Relaxed structures from a DFT study of the recoil ejection of H from the surface of β-Si3N4(0001) with 6.0 Si-H and 6.0 NH per nm²

They can include metastable forms, forms that only their symmetry keeps from distorting, and reference structures, such as a clean host or a free molecule. Many lattices were held, and may come from another functional. Learned potentials proposed many of the starting structures, and made any amorphous part.

A slab (36 H, 60 N and 45 Si atoms), relaxed in r2SCAN with the first 60 atoms held:
141
Lattice="13.1581 0 0 -6.5791 11.3953 0 0 0 22.2" pbc="T T F"
H 10.907 0.976 2
H 6.859 1.361 2
H 1.971 1.461 2
H 4.328 4.775 2
H 0.28 5.159 2
H 8.55 5.26 2
H -2.251 8.573 2
H 6.859 8.957 2
H 1.971 9.058 2
H 4.546 1.866 2.36
H -0.657 2.727 2.36
H 9.268 3.005 2.359
H -2.033 5.664 2.36
H 5.922 6.525 2.36
H 2.689 6.803 2.359
H 4.546 9.463 2.36
H -0.657 10.323 2.36
H -3.89 10.602 2.359
N 8.772 0 3.197
Si 10.487 0.212 3.197
Si 7.731 1.379 3.197
Si 1.52 2.207 3.197
N -0.203 2.392 3.197
N 4.609 2.426 3.197
N 8.752 2.779 3.197
N 2.193 3.798 3.197
Si 3.908 4.011 3.197
Si 1.152 5.177 3.197
Si 8.099 6.006 3.197
N -1.97 6.225 3.197
N 6.376 6.191 3.197
N 2.173 6.577 3.197
N -4.386 7.597 3.197
Si -2.672 7.809 3.197
Si 7.731 8.975 3.197
Si 1.52 9.804 3.197
N -0.203 9.989 3.197
N 4.609 10.023 3.197
N -4.406 10.375 3.197
N 4.386 0 4.649
N 10.985 1.02 4.649
N 1.97 1.372 4.649
N 6.782 1.406 4.649
Si 5.059 1.591 4.649
Si -1.152 2.42 4.649
Si 9.251 3.586 4.649
N -2.193 3.799 4.649
N 4.406 4.818 4.649
N 0.203 5.205 4.649
N 8.549 5.171 4.649
Si -1.52 5.389 4.649
Si 5.427 6.218 4.649
Si 2.672 7.384 4.649
N 4.386 7.597 4.649
N -2.173 8.617 4.649
N 1.97 8.969 4.649
N 6.782 9.003 4.649
Si 5.059 9.188 4.649
Si -1.152 10.017 4.649
Si -3.908 11.183 4.649
N 8.772 0 6.11
Si 10.488 0.201 6.094
Si 7.739 1.386 6.094
Si 1.509 2.212 6.094
N -0.219 2.392 6.103
N 4.617 2.413 6.103
N 8.759 2.792 6.103
N 2.193 3.798 6.11
Si 3.909 4 6.094
Si 1.16 5.184 6.094
Si 8.088 6.01 6.094
N -1.962 6.211 6.103
N 6.36 6.19 6.103
N 2.181 6.59 6.103
N -4.386 7.597 6.11
Si -2.67 7.799 6.094
Si 7.74 8.983 6.094
Si 1.509 9.808 6.094
N -0.219 9.989 6.103
N 4.617 10.01 6.103
N -4.398 10.389 6.103
N 10.963 1.021 7.534
N 1.982 1.391 7.533
N 6.792 1.387 7.533
N 4.384 4.82 7.533
N 0.213 5.185 7.533
N 8.561 5.189 7.534
N -2.195 8.618 7.533
N 1.981 8.987 7.534
N 6.792 8.984 7.533
Si 5.077 1.591 7.568
Si -1.162 2.405 7.568
Si 9.242 3.602 7.568
Si -1.502 5.389 7.568
Si 5.418 6.204 7.568
Si 2.663 7.4 7.568
Si 5.077 9.187 7.568
Si -1.161 10.002 7.568
Si -3.916 11.199 7.568
N 4.386 0 7.684
N -2.193 3.799 7.683
N 4.386 7.597 7.683
Si 10.475 0.254 9.008
Si 7.7 1.349 9.008
Si 1.561 2.196 9.008
N -0.144 2.361 8.951
N 4.606 2.493 8.951
N 8.695 2.743 8.951
Si 3.896 4.053 9.008
Si 1.121 5.147 9.008
Si 8.141 5.995 9.008
N 6.435 6.161 8.951
N -1.973 6.291 8.951
N 2.117 6.541 8.951
Si -2.682 7.851 9.008
Si 7.7 8.945 9.008
Si 1.561 9.793 9.008
N -0.144 9.959 8.951
N 4.605 10.089 8.951
N -4.463 10.34 8.951
N 8.772 0 9.158
N 2.193 3.798 9.158
N -4.386 7.597 9.158
H 4.555 1.936 9.798
H -0.602 2.68 9.799
H 9.2 2.981 9.799
H -2.021 5.735 9.799
H 5.978 6.485 9.797
H 2.623 6.777 9.799
H 4.554 9.532 9.798
H -0.602 10.281 9.798
H -3.956 10.576 9.799
H 10.945 1.039 10.168
H 2.006 1.397 10.168
H 6.785 1.363 10.168
H 4.365 4.838 10.168
H 0.207 5.161 10.168
H 8.585 5.196 10.168
H -2.213 8.636 10.168
H 2.006 8.995 10.168
H 6.786 8.959 10.168
